Relaxed structures: amorphous Fe42B26Co20Hf12

A learned potential made each cell by melting and quenching, and DFT then relaxed it at 0 K.

A cell of the glass, with its volume free (26 B, 20 Co, 42 Fe and 12 Hf atoms), relaxed in r2SCAN:
100
Lattice="10.3093 0 0 0 10.3093 0 0 0 10.3093" pbc="T T T"
Co 5.124 4.001 0.026
B 3.126 3.669 0.109
Fe 5.896 9.695 0.148
Fe 1.546 2.133 0.345
Co 5.592 1.73 0.421
Co 9.136 10.126 0.361
Fe 7.513 3.622 0.616
B 0.18 5.659 0.836
Co 6.067 7.358 1.039
Fe 0.984 0.038 1.087
Fe 3.527 0.127 1.129
Fe 8.377 5.991 1.106
B 4.497 8.509 1.108
Co 9.865 3.667 1.232
B 6.333 5.25 1.196
Fe 2.501 8.3 1.3
Fe 7.69 1.364 1.37
Hf 3.975 6 1.374
B 9.867 1.606 1.586
Hf 10.177 8.046 1.609
Fe 1.875 4.438 1.65
B 1.572 6.435 1.691
Co 3.623 2.614 1.799
Hf 7.316 9.007 2.394
Fe 5.573 3.778 2.534
Fe 5.538 0.91 2.582
Fe 6.712 6.05 3.008
Fe 9.562 0.176 3.144
B 3.284 4.268 3.085
B 3.472 0.807 3.178
Hf 1.253 2.237 3.317
Hf 8.353 3.3 3.29
Fe 1.754 9.724 3.302
B 7.533 0.937 3.416
Hf 0.045 5.513 3.407
Fe 2.276 7.04 3.522
Hf 4.351 8.716 3.527
Co 8.585 7.381 3.637
Co 4.543 5.558 4.009
Fe 3.833 2.667 4.204
Fe 6.179 2.28 4.355
Fe 0.265 8.264 4.383
B 4.723 0.689 4.481
B 6.383 4.626 4.495
Fe 2.2 4.84 4.882
Co 8.282 5.325 5.019
Fe 6.591 10.202 5.024
Fe 8.635 1.428 5.098
Co 2.92 0.403 5.196
B 2.179 8.707 5.197
Co 10.278 3.309 5.504
B 1.607 6.893 5.473
B 9.133 7.114 5.54
Fe 3.72 7.109 5.647
Hf 6.535 7.253 5.559
Fe 8.645 9.117 5.69
Fe 2.269 2.644 6.049
Co 7.119 3.511 5.971
Hf 0.543 0.399 6.083
B 6.922 1.652 6.268
Hf 4.513 4.466 6.296
Fe 0.046 5.679 6.333
Fe 4.712 9.412 6.312
Fe 4.742 1.717 6.374
B 8.834 4.184 6.571
Fe 0.442 8.138 6.751
B 7.886 0.371 6.94
B 2.897 0.995 7.248
B 6.117 0.538 7.284
Fe 7.048 5.309 7.327
Co 8.832 2.213 7.397
Fe 2.66 9.156 7.364
Fe 1.706 4.554 7.455
Co 2.315 6.819 7.534
Fe 8.802 7.282 7.674
Fe 4.859 6.921 7.793
Fe 6.754 9.045 7.757
Fe 0.89 2.262 8.099
B 6.881 7.133 8.098
Co 9.276 9.869 8.14
B 0.39 6.541 8.282
Fe 3.402 2.805 8.401
Hf 6.398 2.816 8.417
B 5.29 4.937 8.496
Co 4.648 0.479 8.676
Hf 9.192 4.673 8.943
Co 3.433 5.242 9.047
Co 7.364 0.615 9.132
Co 2.338 0.404 9.169
Fe 0.776 8.689 9.205
B 0.384 0.5 9.313
B 5.948 7.854 9.375
Fe 3.714 8.287 9.448
Fe 6.664 5.809 9.604
Co 1.243 4.156 9.678
Fe 9.307 2.027 9.771
B 9.868 6.864 9.797
Fe 8.096 8.142 9.836
Fe 1.701 6.52 9.953
B 3.624 1.84 10.184

A cell of the glass, with its volume free (26 B, 20 Co, 42 Fe and 12 Hf atoms), relaxed in r2SCAN:
100
Lattice="10.3445 0 0 0 10.3445 0 0 0 10.3445" pbc="T T T"
Co 0.385 8.813 0.117
Hf 4.994 9.984 0.09
Co 6.616 1.671 0.244
Fe 5.888 3.853 0.155
Fe 9.091 6.946 0.208
Fe 2.702 8.158 0.286
B 10.129 5.167 0.483
Fe 0.761 2.125 0.729
Fe 7.251 5.777 1.004
Co 0.961 6.736 1.192
Fe 7.018 8.4 1.204
Fe 8.851 3.608 1.33
Fe 1.391 4.381 1.622
Hf 3.798 2.559 1.7
Co 0.703 0.043 1.75
Hf 8.493 0.754 1.774
Fe 2.918 0.037 1.933
Fe 3.283 6.458 2.125
Fe 9.328 8.318 2.065
Fe 5.314 4.952 2.296
B 5.67 6.973 2.257
Fe 4.523 8.637 2.38
Co 5.823 0.365 2.49
Fe 6.486 2.752 2.482
Fe 9.427 5.594 2.452
Fe 1.512 8.299 2.845
B 7.546 4.593 2.861
B 1.264 6.099 3.011
Co 7.343 6.554 3.324
Hf 0.939 2.307 3.402
B 3.04 1.323 3.711
Fe 8.675 3.03 3.716
Fe 2.746 4.689 3.694
B 4.049 10.327 3.67
B 4.602 3.736 3.788
B 5.807 7.847 3.842
Fe 7.592 9.057 3.782
Fe 9.894 9.858 3.766
Co 0.386 4.826 4.208
Fe 9.734 7.211 4.179
Fe 7.226 1.22 4.286
Co 4.922 1.794 4.329
B 3.173 2.86 4.315
Co 1.901 10.151 4.264
Fe 4.703 6.082 4.446
Co 3.47 8.318 4.441
Fe 6.399 4.208 4.702
Co 1.938 6.64 4.866
Co 8.556 5.067 4.971
B 9.938 3.39 5.35
B 9.157 8.752 5.392
Hf 5.379 9.654 5.551
Fe 0.952 8.649 5.701
Hf 10.104 1.004 5.85
Co 4.14 3.824 5.89
Hf 7.11 7.231 5.868
Co 1.551 3.836 6.019
Fe 7.832 10.213 6.013
Fe 7.92 2.713 6.086
Hf 2.951 1.356 6.313
B 5.49 5.346 6.372
Co 5.759 1.701 6.519
B 5.993 3.641 6.723
Hf 10.101 6.345 6.76
Fe 3.031 9.073 6.783
Fe 7.485 4.979 7.185
Hf 3.318 6.419 7.256
B 1.217 10.121 7.324
Co 9.397 8.92 7.356
Fe 9.655 3.583 7.484
B 7.43 9.048 7.746
B 1.241 4.748 7.82
B 5.843 6.328 7.795
Fe 5.438 8.346 7.939
B 4.368 10.195 7.94
Fe 8.642 0.94 8.05
Fe 2.744 3.467 8.11
Fe 0.716 1.825 8.249
Fe 6.413 0.337 8.307
Co 4.994 4.53 8.303
Fe 1.432 8.299 8.324
Fe 7.101 2.957 8.491
Fe 7.742 7.111 8.622
B 0.115 10.01 8.685
Fe 4.74 1.96 8.756
B 3.608 8.646 8.757
B 9.809 7.767 8.866
B 6.71 5.32 9.15
Fe 0.887 6.241 9.268
Co 8.621 4.739 9.448
B 6.696 8.701 9.417
Hf 2.344 0.392 9.473
Co 0.619 3.902 9.531
Co 8.989 2.275 9.829
B 3.963 3.542 9.797
Fe 8.492 9.497 9.781
B 10.188 0.565 10.113
Hf 5.081 6.869 10.117
B 2.346 3.106 10.188
Fe 2.886 5.271 10.203

A cell of the glass, with its volume free (26 B, 20 Co, 42 Fe and 12 Hf atoms), relaxed in r2SCAN:
100
Lattice="10.3299 0 0 0 10.3299 0 0 0 10.3299" pbc="T T T"
Co 7.311 9.969 0.046
Co 0.907 2.898 0.126
B 2.772 2.106 0.238
Fe 4.936 2.695 0.171
Fe 7.594 5.622 0.282
Co 4.207 8.511 0.456
Fe 5.135 0.408 0.736
B 6.748 3.848 0.729
Fe 3.566 6.203 0.691
Fe 2.58 10.312 0.835
Fe 9.81 6.427 0.885
Co 8.963 3.604 1.023
B 6.032 8.826 1.146
Hf 9.535 0.857 1.155
B 0.536 4.515 1.154
Co 7.08 2.029 1.332
Co 2.714 4.089 1.307
Co 7.954 8.083 1.293
B 1.557 1.572 1.394
Fe 5.906 6.758 1.512
Co 5.108 4.586 1.737
Fe 0.072 8.611 1.878
Fe 1.57 6.088 2.104
Fe 3.446 2.117 2.303
B 5.455 1.775 2.423
Fe 2.681 8.249 2.361
Fe 0.597 2.759 2.714
Fe 7.322 4.486 2.7
B 8.673 2.66 2.754
Fe 4.124 10.229 2.842
Fe 9.665 5.001 2.893
Fe 1.262 0.286 3.035
Hf 7.056 10.289 2.988
B 0.001 6.837 3.079
Fe 5.209 8.166 3.236
B 5.938 6.014 3.415
Fe 3.648 6.151 3.353
B 9.533 9.595 3.623
Hf 8.123 7.486 3.835
Co 9.278 1.215 3.979
Hf 4.851 3.901 4.091
Fe 0.863 8.286 4.138
B 2.653 9.451 4.107
Co 2.105 3.781 4.231
Fe 7.225 2.633 4.266
Fe 5.235 1.351 4.441
Fe 2.828 1.514 4.551
B 0.763 1.608 4.709
Fe 1.197 5.953 4.743
Hf 9.676 3.634 5.027
Co 7.372 5.247 4.974
B 8.388 9.836 4.985
Fe 5.394 6.802 5.237
Co 2.969 7.726 5.234
B 9.802 8.933 5.375
Fe 4.122 9.863 5.5
Fe 6.357 9.126 5.569
Co 3.443 5.49 5.832
Fe 1.611 10.182 5.781
B 5.875 2.612 5.993
Fe 9.448 6.446 6.017
B 7.266 6.92 6.148
Fe 7.387 1.034 6.163
Co 3.824 3.026 6.202
B 2.012 4.268 6.203
Co 9.798 0.554 6.272
B 5.166 1.065 6.44
Fe 1.4 2.37 6.586
B 4.65 8.234 6.571
Fe 7.622 3.529 6.75
Fe 0.671 8.384 7.009
Hf 5.579 4.865 7.073
Fe 0.336 4.691 7.283
Co 1.837 6.363 7.289
B 6.146 7.606 7.293
Co 3.32 1.007 7.38
Hf 8.348 8.785 7.376
Co 2.876 8.912 7.447
Fe 9.422 2.477 7.473
Fe 7.878 5.89 7.991
Fe 5.48 2.295 8.123
Hf 5.485 9.858 8.306
B 0.641 3.07 8.527
Fe 10.057 6.765 8.532
Hf 4.059 6.961 8.53
Hf 2.986 3.699 8.645
Hf 1.037 0.604 8.702
Fe 8.276 0.919 8.737
Fe 7.455 3.287 9.187
B 3.239 9.762 9.23
Fe 9.591 4.536 9.344
B 3.634 1.171 9.404
B 9.554 2.393 9.528
Fe 6.457 7.573 9.548
Co 5.465 4.933 9.665
B 8.464 7.266 9.725
B 6.509 1.38 9.769
Co 1.478 5.429 9.839
Fe 9.487 9.005 9.846
Hf 1.626 8.019 9.983

A cell of the glass, with its volume free (26 B, 20 Co, 42 Fe and 12 Hf atoms), relaxed in r2SCAN:
100
Lattice="10.3345 0 0 0 10.3345 0 0 0 10.3345" pbc="T T T"
Co 10.197 1.981 0.126
B 1.774 2.689 0.236
Fe 4.905 4.553 0.225
B 8.117 8.68 0.41
Fe 8.336 0.485 0.557
B 0.576 3.869 0.723
Co 1.718 6.902 0.693
Hf 0.298 9.483 0.697
Fe 4.296 0.237 0.793
Hf 6.443 2.4 1.008
B 4.978 8.217 0.957
Co 3.035 8.67 1.07
Fe 9.649 7.1 1.25
Co 2.194 1.122 1.432
Fe 6.411 9.761 1.422
B 4.033 2.173 1.69
Hf 6.989 6.963 1.691
Co 2.728 3.662 1.77
B 9.371 1.622 1.992
B 6.236 4.712 1.955
Hf 8.74 4.232 2.186
Hf 3.922 6.185 2.182
Co 0.571 2.708 2.367
Fe 1.029 5.272 2.484
Co 8.385 9.066 2.503
Co 7.684 1.095 2.786
Fe 4.976 0.862 2.95
Fe 4.801 3.649 2.934
B 10.104 8.401 2.886
Fe 1.565 7.643 3.004
Fe 5.152 8.476 3.114
Fe 2.962 9.735 3.054
Fe 0.603 10.332 3.347
Co 9.335 6.578 3.548
B 6.595 9.94 3.627
Fe 6.298 5.61 3.917
Hf 2.489 2.151 3.996
Fe 2.894 5.105 4.303
Fe 7.397 7.923 4.423
Hf 9.534 2.049 4.475
Co 0.302 4.279 4.536
Hf 6.375 2.324 4.651
Fe 3.451 7.518 4.657
B 1.913 8.92 4.665
B 4.971 4.45 4.759
Fe 8.238 10.152 4.85
B 5.479 7.385 4.961
Fe 10.157 8.613 4.965
Fe 8.349 4.852 5.097
Co 0.952 6.48 5.269
Hf 4.406 10.089 5.35
B 9.076 6.822 5.622
Fe 1.346 0.191 5.805
Fe 3.847 3.28 5.83
B 7.896 1.307 6.146
Co 4.66 5.956 6.097
B 2.725 6.313 6.255
Fe 1.855 4.463 6.403
Fe 7 6.656 6.436
B 2.824 1.414 6.531
Fe 0.822 2.445 6.597
Fe 6.142 4.173 6.591
Fe 2.115 8.297 6.641
Fe 8.507 8.577 6.666
Co 6.614 10.198 6.703
B 10.256 7.353 6.847
Fe 8.457 3.105 6.922
Fe 9.539 0.544 7.006
Fe 9.84 5.145 7.072
B 6.683 1.933 7.214
Fe 4.655 1.944 7.457
B 2.72 2.829 7.578
Co 4.9 8.123 7.691
Fe 3.585 9.971 7.744
B 3.546 6.65 7.779
B 6.851 8.405 7.818
B 7.683 4.859 7.904
Fe 1.387 6.348 8.126
Fe 0.254 8.971 8.095
Fe 3.751 4.553 8.214
B 9.975 2.164 8.335
Fe 5.861 5.92 8.449
Hf 1.768 0.916 8.828
Fe 6.238 3.308 8.77
Fe 1.146 3.657 8.753
Co 8.073 1.712 8.876
Hf 8.606 6.934 8.868
Co 8.247 9.542 8.88
Hf 5.889 0.286 9.053
B 9.756 0.492 9.11
Fe 2.38 8.42 9.123
Fe 8.958 3.852 9.38
B 0.496 7.517 9.609
B 4.364 8.863 9.695
Fe 3.75 2.526 9.781
Fe 4.025 6.753 9.839
Co 6.346 8.113 9.79
Co 0.04 5.509 10.122
Co 2.45 4.879 10.254
Co 7.224 5.027 10.314
